Relaxed structures from a DFT study of these cases:
- a 2-atom Mn cluster on α-cristobalite SiO2(101) with 4.9 single silanols per nm²
- a single Mn adatom on α-cristobalite SiO2(101) with 4.9 single silanols per nm²
- a 3-atom Mn cluster on α-cristobalite SiO2(101) with 4.9 single silanols per nm²
- a 4-atom Mn cluster on α-cristobalite SiO2(101) with 4.9 single silanols per nm²
- a 5-atom Mn cluster on α-cristobalite SiO2(101) with 4.9 single silanols per nm²
- a 6-atom Mn cluster on α-cristobalite SiO2(101) with 4.9 single silanols per nm²

They can include metastable forms and reference structures, such as a clean host or a free molecule. Learned potentials proposed many of the starting structures, and made any amorphous part.

A slab (H16Mn6O64Si32), relaxed in r2SCAN+rVV10 with the first 40 atoms held:
118
Lattice="12.8567 0 0 -2.0524 12.6918 0 0 0 26.8" pbc="T T F"
H 7.08 2.814 2
H 3.353 5.987 2
H -0.375 9.16 2
H 8.755 12.333 2
H 1.73 0.184 2.474
H 10.859 3.357 2.474
H 7.132 6.53 2.474
H 3.405 9.703 2.474
O 5.86 1.102 3.332
O 2.133 4.275 3.332
O 11.262 7.448 3.332
O 7.535 10.621 3.332
Si 6.589 2.542 3.355
Si 2.862 5.715 3.355
Si -0.866 8.888 3.355
Si 8.264 12.061 3.355
Si 2.254 0.294 3.843
O 9.267 0.518 3.774
Si 11.383 3.467 3.843
O 5.539 3.691 3.774
Si 7.656 6.64 3.843
O 1.812 6.864 3.774
Si 3.929 9.813 3.843
O 10.941 10.037 3.774
O 0 2.816 3.898
O 9.129 5.989 3.898
O 5.402 9.162 3.898
O 1.675 12.335 3.898
Si 5.232 0.017 4.345
O 2.383 1.84 4.29
Si 1.505 3.19 4.345
O 11.512 5.013 4.29
Si 10.634 6.363 4.345
O 7.785 8.186 4.29
Si 6.907 9.536 4.345
O 4.058 11.359 4.29
O 7.806 2.578 4.414
O 4.078 5.75 4.414
O 0.351 8.923 4.414
O 9.48 12.096 4.414
Si 9.101 1.718 4.841
Si 5.377 4.891 4.845
Si 1.653 8.062 4.849
Si 10.779 11.248 4.849
O 10.406 2.671 4.864
O 6.679 5.849 4.862
O 2.951 9.023 4.864
O -0.765 12.185 4.862
O 5.249 0.632 5.84
O 1.577 3.807 5.833
O 10.663 6.961 5.847
O 6.936 10.136 5.847
O 8.885 1.105 6.318
O 5.192 4.281 6.324
O 1.49 7.454 6.339
O 10.546 10.758 6.368
Si 4.671 0.385 7.323
O 0.135 2.133 7.255
Si 0.962 3.533 7.292
O 9.239 5.295 7.317
Si 10.048 6.695 7.314
O 5.507 8.49 7.318
Si 6.316 9.893 7.315
O 1.891 11.62 7.356
O -0.086 4.711 7.648
O 3.611 1.524 7.727
O 9.022 7.888 7.684
O 5.32 11.097 7.699
Si 8.978 1.684 7.825
Si 5.257 4.832 7.844
O 4.373 6.183 7.943
Si 1.555 7.988 7.867
Si 10.701 11.261 7.901
O 8.065 3.008 7.955
O 0.685 9.344 7.955
O 10.492 2.111 8.168
O -0.615 11.568 8.246
O 9.882 12.621 8.213
O 6.762 5.227 8.276
Si 0.84 10.896 8.338
O 5.867 0.403 8.402
Si 11.976 1.527 8.359
O 2.101 3.507 8.426
Si 8.232 4.565 8.355
O 11.23 6.69 8.415
Si 4.539 7.729 8.367
O 3.05 8.364 8.35
O 7.499 9.868 8.422
O 8.465 0.539 8.841
O 4.688 3.696 8.824
Si -0.307 5.833 8.784
O 0.948 6.853 8.842
Si 8.853 9.07 8.765
O 10.12 10.052 8.794
Si 5.123 12.25 8.821
Si 3.429 2.675 8.87
O 12.473 2.07 9.844
O 8.886 4.79 9.824
O 5.239 7.925 9.825
O 1.271 11.1 9.913
H 12.332 3.028 10.006
O -0.468 4.983 10.164
H 2.193 11.164 10.19
O 8.808 8.444 10.291
O 4.819 11.616 10.277
O 3.387 2.112 10.365
H 8.011 7.964 10.55
H 8.457 4.406 10.592
H 4.71 7.755 10.607
H 2.758 1.447 10.715
H 5.541 11.454 10.889
H -0.697 5.428 10.986
Mn -0.394 11.33 11.409
Mn 0.218 1.117 11.645
Mn 10.138 9.093 11.916
Mn 10.103 11.576 12.283
Mn 1.393 0.018 13.592
Mn -1.031 9.954 13.607

A slab (H16Mn6O64Si32), relaxed in r2SCAN+rVV10 with the first 40 atoms held:
118
Lattice="12.8567 0 0 -2.0524 12.6918 0 0 0 26.8" pbc="T T F"
H 7.08 2.814 2
H 3.353 5.987 2
H -0.375 9.16 2
H 8.755 12.333 2
H 1.73 0.184 2.474
H 10.859 3.357 2.474
H 7.132 6.53 2.474
H 3.405 9.703 2.474
O 5.86 1.102 3.332
O 2.133 4.275 3.332
O 11.262 7.448 3.332
O 7.535 10.621 3.332
Si 6.589 2.542 3.355
Si 2.862 5.715 3.355
Si -0.866 8.888 3.355
Si 8.264 12.061 3.355
Si 2.254 0.294 3.843
O 9.267 0.518 3.774
Si 11.383 3.467 3.843
O 5.539 3.691 3.774
Si 7.656 6.64 3.843
O 1.812 6.864 3.774
Si 3.929 9.813 3.843
O 10.941 10.037 3.774
O 0 2.816 3.898
O 9.129 5.989 3.898
O 5.402 9.162 3.898
O 1.675 12.335 3.898
Si 5.232 0.017 4.345
O 2.383 1.84 4.29
Si 1.505 3.19 4.345
O 11.512 5.013 4.29
Si 10.634 6.363 4.345
O 7.785 8.186 4.29
Si 6.907 9.536 4.345
O 4.058 11.359 4.29
O 7.806 2.578 4.414
O 4.078 5.75 4.414
O 0.351 8.923 4.414
O 9.48 12.096 4.414
Si 9.102 1.716 4.842
Si 5.375 4.896 4.839
Si 1.652 8.068 4.845
Si 10.777 11.237 4.849
O 10.408 2.67 4.867
O 6.684 5.841 4.866
O 2.953 9.023 4.864
O -0.776 12.194 4.866
O 5.26 0.639 5.841
O 1.524 3.793 5.846
O 10.691 6.979 5.845
O 6.963 10.17 5.827
O 8.888 1.089 6.311
O 5.132 4.32 6.323
O 1.472 7.485 6.337
O 10.572 10.647 6.335
O 9.378 5.235 7.25
O 5.663 8.398 7.238
Si 4.723 0.306 7.326
Si 0.988 3.503 7.335
Si 10.121 6.67 7.327
Si 6.405 9.833 7.301
O 1.896 11.583 7.273
O 0.244 2.069 7.373
O 5.331 10.963 7.723
Si 9.49 1.231 7.801
O 3.673 1.45 7.79
O 7.248 3.775 7.778
Si 5.788 4.455 7.79
O -0.04 4.657 7.785
Si 2.079 7.627 7.83
O 9.071 7.81 7.761
Si -1.689 10.758 7.835
O 10.963 0.57 7.88
O 3.552 6.981 7.919
O -0.21 10.11 7.891
O 9.643 2.79 8.192
Si 8.752 4.132 8.246
Si 12.454 0.953 8.342
O 5.935 5.986 8.274
Si 5.074 7.356 8.332
O 2.188 9.171 8.302
Si 1.293 10.517 8.326
O -1.555 12.312 8.288
O 5.93 0.314 8.392
O 2.213 3.511 8.39
O 11.304 6.653 8.437
O 7.598 9.854 8.382
O 8.518 0.447 8.815
Si 3.542 2.695 8.799
O 4.827 3.653 8.808
Si -0.205 5.874 8.843
O 1.081 6.839 8.818
O 10.194 9.968 8.837
Si 5.187 12.152 8.809
Si 8.896 9.003 8.856
O 8.806 4.648 9.787
O 5.234 7.939 9.832
O 1.352 11.24 9.78
O 12.369 1.513 9.895
H 5.005 8.852 10.038
H 0.12 2.212 10.217
H 8.215 5.362 10.162
O 5.023 11.44 10.257
O 3.45 2.237 10.379
O -0.323 5.316 10.384
O 8.761 8.468 10.366
H 2.878 1.5 10.625
H 8.07 7.838 10.627
H 1.347 10.693 10.569
H 0.547 5.037 10.763
H 5.295 11.935 11.035
Mn 10.934 1.918 11.579
Mn 8.766 3.425 11.729
Mn 3.717 4.01 11.836
Mn 6.4 4.91 12.045
Mn 11.315 4.494 12.118
Mn 8.971 5.821 12.688

A slab (H16Mn6O64Si32, net moment 2 μB), relaxed in rev-vdW-DF2 with the first 40 atoms held:
118
Lattice="12.8567 0 0 -2.0524 12.6918 0 0 0 26.8" pbc="T T F"
H 7.08 2.814 2
H 3.353 5.987 2
H -0.375 9.16 2
H 8.755 12.333 2
H 1.73 0.184 2.474
H 10.859 3.357 2.474
H 7.132 6.53 2.474
H 3.405 9.703 2.474
O 5.86 1.102 3.332
O 2.133 4.275 3.332
O 11.262 7.448 3.332
O 7.535 10.621 3.332
Si 6.589 2.542 3.355
Si 2.862 5.715 3.355
Si -0.866 8.888 3.355
Si 8.264 12.061 3.355
Si 2.254 0.294 3.843
O 9.267 0.518 3.774
Si 11.383 3.467 3.843
O 5.539 3.691 3.774
Si 7.656 6.64 3.843
O 1.812 6.864 3.774
Si 3.929 9.813 3.843
O 10.941 10.037 3.774
O 0 2.816 3.898
O 9.129 5.989 3.898
O 5.402 9.162 3.898
O 1.675 12.335 3.898
Si 5.232 0.017 4.345
O 2.383 1.84 4.29
Si 1.505 3.19 4.345
O 11.512 5.013 4.29
Si 10.634 6.363 4.345
O 7.785 8.186 4.29
Si 6.907 9.536 4.345
O 4.058 11.359 4.29
O 7.806 2.578 4.414
O 4.078 5.75 4.414
O 0.351 8.923 4.414
O 9.48 12.096 4.414
Si 9.11 1.716 4.87
O 10.418 2.678 4.89
Si 5.374 4.885 4.87
O 6.686 5.844 4.89
Si 1.654 8.064 4.863
O 2.961 9.024 4.891
Si 10.779 11.229 4.868
O -0.772 12.196 4.892
O 5.272 0.661 5.837
O 1.484 3.841 5.841
O 10.706 7.021 5.829
O 6.902 10.177 5.845
O 8.955 1.124 6.376
O 5.123 4.287 6.36
O 1.465 7.47 6.365
O 10.57 10.597 6.352
O 9.186 5.372 7.187
Si 4.608 0.415 7.294
Si 0.895 3.624 7.333
Si 9.998 6.775 7.263
Si 6.3 9.96 7.34
O 1.747 11.694 7.264
O 0.151 2.177 7.394
O 5.537 8.522 7.377
O 3.578 1.631 7.625
O 8.985 7.998 7.582
O -0.156 4.799 7.737
O 5.285 11.177 7.713
Si 9.463 1.399 7.904
Si 5.708 4.468 7.874
Si 2.023 7.698 7.879
Si -1.738 10.777 7.877
O 7.178 3.792 7.972
O 3.467 7.003 8.099
O -0.258 10.138 8.061
O 10.921 0.717 8.173
O 9.622 2.981 8.221
O 5.878 6.037 8.247
O 2.195 9.27 8.247
O -1.575 12.363 8.201
Si 8.683 4.313 8.326
O 5.755 0.43 8.447
Si 12.485 1.026 8.412
O 2.106 3.7 8.414
O 11.139 6.779 8.437
Si 5.009 7.401 8.444
O 7.507 10.018 8.432
Si 1.268 10.599 8.376
Si 3.38 2.759 8.784
Si -0.349 6.009 8.809
Si 8.782 9.074 8.794
Si 5.077 12.337 8.843
O 8.381 0.691 8.891
O 4.704 3.693 8.907
O 0.94 6.987 8.872
O 10.097 10.036 8.9
O 8.797 5.093 9.755
O 1.401 11.251 9.873
O -0.059 1.504 9.984
O 5.101 7.943 9.974
H 0.893 1.657 10.217
O 2.914 2.042 10.192
O 8.427 8.297 10.186
H 8.682 7.355 10.251
H 5.988 8.124 10.333
O 4.849 11.706 10.331
O -0.519 5.444 10.372
H 2.212 11.039 10.367
H 3.401 1.254 10.487
H 9.086 4.513 10.544
H 0.306 5.494 10.895
H 5.518 11.908 11.008
Mn 11.496 1.924 11.475
Mn 9.299 2.273 11.53
Mn 11.245 4.123 11.709
Mn 10.671 1.144 13.438
Mn 9.87 3.452 13.494
Mn -0.428 2.95 13.559

A slab (H16Mn6O64Si32, net moment 8 μB), relaxed in PBEsol with the first 40 atoms held:
118
Lattice="12.8567 0 0 -2.0524 12.6918 0 0 0 26.8" pbc="T T F"
H 7.08 2.814 2
H 3.353 5.987 2
H -0.375 9.16 2
H 8.755 12.333 2
H 1.73 0.184 2.474
H 10.859 3.357 2.474
H 7.132 6.53 2.474
H 3.405 9.703 2.474
O 5.86 1.102 3.332
O 2.133 4.275 3.332
O 11.262 7.448 3.332
O 7.535 10.621 3.332
Si 6.589 2.542 3.355
Si 2.862 5.715 3.355
Si -0.866 8.888 3.355
Si 8.264 12.061 3.355
Si 2.254 0.294 3.843
O 9.267 0.518 3.774
Si 11.383 3.467 3.843
O 5.539 3.691 3.774
Si 7.656 6.64 3.843
O 1.812 6.864 3.774
Si 3.929 9.813 3.843
O 10.941 10.037 3.774
O 0 2.816 3.898
O 9.129 5.989 3.898
O 5.402 9.162 3.898
O 1.675 12.335 3.898
Si 5.232 0.017 4.345
O 2.383 1.84 4.29
Si 1.505 3.19 4.345
O 11.512 5.013 4.29
Si 10.634 6.363 4.345
O 7.785 8.186 4.29
Si 6.907 9.536 4.345
O 4.058 11.359 4.29
O 7.806 2.578 4.414
O 4.078 5.75 4.414
O 0.351 8.923 4.414
O 9.48 12.096 4.414
Si 9.111 1.722 4.871
O 10.418 2.675 4.88
Si 5.38 4.893 4.871
O 6.687 5.849 4.878
Si 1.645 8.059 4.862
O 2.955 9.018 4.884
Si 10.785 11.236 4.869
O -0.765 12.194 4.882
O 5.228 0.642 5.842
O 1.544 3.844 5.823
O 10.701 7.025 5.816
O 6.892 10.136 5.857
O 1.377 7.465 6.345
O 8.941 1.198 6.405
O 5.207 4.342 6.391
O 10.61 10.683 6.389
O 0.177 2.101 7.239
O 9.225 5.331 7.182
Si 10.019 6.749 7.248
Si 4.617 0.423 7.321
Si 0.886 3.563 7.269
Si 6.282 9.911 7.346
O 5.442 8.533 7.401
O 1.826 11.67 7.395
O -0.198 4.721 7.602
O 8.988 7.954 7.568
O 3.577 1.612 7.679
O 5.32 11.176 7.705
Si 9.452 1.423 7.94
Si 5.684 4.569 7.936
Si 1.919 7.596 7.871
Si -1.755 10.854 7.934
O 3.388 6.942 7.972
O 10.923 0.804 8.183
O 7.167 3.957 8.181
O -0.277 10.232 8.17
O 2.065 9.158 8.292
O 5.823 0.508 8.403
Si 12.483 1.134 8.435
O 9.557 2.986 8.359
O 2.05 3.653 8.396
Si 8.711 4.368 8.396
O 5.795 6.123 8.36
O 11.168 6.768 8.392
O 7.49 9.913 8.433
Si 1.283 10.56 8.445
O -1.643 12.409 8.374
Si 4.852 7.45 8.482
Si 3.357 2.782 8.794
Si -0.406 5.843 8.764
Si 8.805 9.037 8.765
Si 5.093 12.349 8.795
O 8.422 0.631 8.921
O 4.658 3.738 8.888
O 0.894 6.811 8.865
O 10.08 10.026 8.887
O 8.965 5.184 9.806
O -0.121 1.882 9.87
O 1.625 11.187 9.934
O 4.707 8.034 9.968
H 8.707 7.142 10.061
O 8.629 8.13 10.147
H 0.81 1.865 10.185
O 2.925 2.139 10.238
O -0.822 5.112 10.168
H 9.878 5.096 10.162
H -0.505 4.195 10.292
O 4.761 11.728 10.3
H 3.812 11.482 10.394
H 5.437 8.416 10.569
H 3.52 1.498 10.658
H 1.362 10.636 10.691
Mn 5.997 10.733 11.722
Mn 7.731 8.857 11.813
Mn 6.007 8.644 12.997
Mn 8.068 10.554 12.963
Mn 6.361 10.349 14.223
Mn 8.086 8.468 14.322

A slab (H16Mn6O64Si32, net moment 16 μB), relaxed in rev-vdW-DF2 with the first 40 atoms held:
118
Lattice="12.8567 0 0 -2.0524 12.6918 0 0 0 26.8" pbc="T T F"
H 7.08 2.814 2
H 3.353 5.987 2
H -0.375 9.16 2
H 8.755 12.333 2
H 1.73 0.184 2.474
H 10.859 3.357 2.474
H 7.132 6.53 2.474
H 3.405 9.703 2.474
O 5.86 1.102 3.332
O 2.133 4.275 3.332
O 11.262 7.448 3.332
O 7.535 10.621 3.332
Si 6.589 2.542 3.355
Si 2.862 5.715 3.355
Si -0.866 8.888 3.355
Si 8.264 12.061 3.355
Si 2.254 0.294 3.843
O 9.267 0.518 3.774
Si 11.383 3.467 3.843
O 5.539 3.691 3.774
Si 7.656 6.64 3.843
O 1.812 6.864 3.774
Si 3.929 9.813 3.843
O 10.941 10.037 3.774
O 0 2.816 3.898
O 9.129 5.989 3.898
O 5.402 9.162 3.898
O 1.675 12.335 3.898
Si 5.232 0.017 4.345
O 2.383 1.84 4.29
Si 1.505 3.19 4.345
O 11.512 5.013 4.29
Si 10.634 6.363 4.345
O 7.785 8.186 4.29
Si 6.907 9.536 4.345
O 4.058 11.359 4.29
O 7.806 2.578 4.414
O 4.078 5.75 4.414
O 0.351 8.923 4.414
O 9.48 12.096 4.414
Si 9.108 1.718 4.875
O 10.419 2.675 4.891
Si 5.379 4.891 4.876
O 6.689 5.849 4.889
Si 1.645 8.057 4.868
O 2.957 9.018 4.893
Si 10.782 11.234 4.871
O -0.764 12.193 4.892
O 5.233 0.65 5.843
O 1.537 3.842 5.832
O 10.698 7.027 5.82
O 6.91 10.151 5.857
O 1.377 7.447 6.348
O 8.922 1.166 6.397
O 5.189 4.328 6.391
O 10.586 10.654 6.379
O 9.247 5.307 7.197
Si 4.602 0.421 7.316
O 0.162 2.103 7.258
Si 0.881 3.564 7.285
Si 10.018 6.742 7.255
Si 6.277 9.906 7.335
O 5.464 8.503 7.356
O 1.807 11.664 7.368
O -0.197 4.731 7.629
O 8.961 7.933 7.573
O 3.563 1.615 7.672
O 5.284 11.15 7.694
Si 9.46 1.372 7.928
Si 5.699 4.537 7.931
Si 1.94 7.592 7.87
Si -1.748 10.822 7.916
O 3.407 6.918 7.967
O 10.928 0.722 8.131
O 7.18 3.898 8.133
O -0.276 10.163 8.116
O 9.591 2.939 8.342
O 2.108 9.161 8.268
O -1.599 12.382 8.34
O 5.801 0.49 8.416
Si 12.48 1.086 8.424
O 2.045 3.643 8.42
Si 8.723 4.313 8.387
O 5.833 6.098 8.358
O 11.165 6.78 8.405
Si 4.882 7.425 8.449
Si 1.274 10.541 8.417
O 7.463 9.901 8.457
Si 3.359 2.772 8.811
Si -0.399 5.865 8.787
Si 8.796 9.029 8.765
Si 5.075 12.327 8.794
O 8.419 0.596 8.913
O 4.668 3.727 8.898
O 0.909 6.83 8.878
O 10.072 10.02 8.881
O 8.919 5.102 9.822
O -0.179 1.799 9.886
O 4.739 8.051 9.929
O 1.557 11.182 9.912
H 8.646 7.171 10.085
H 9.807 5.013 10.228
O -0.806 5.161 10.21
O 8.626 8.156 10.171
H 0.716 1.73 10.274
O 2.966 2.112 10.26
O 4.798 11.689 10.303
H -0.423 4.288 10.409
H 3.884 11.356 10.441
H 5.453 8.419 10.517
H 3.603 1.526 10.694
H 1.242 10.669 10.674
Mn 6.181 11.014 11.809
Mn 7.941 9.021 11.997
Mn 5.657 8.879 13.162
Mn 8.063 11.02 13.233
Mn 5.959 11.064 14.452
Mn 7.718 9.091 14.642
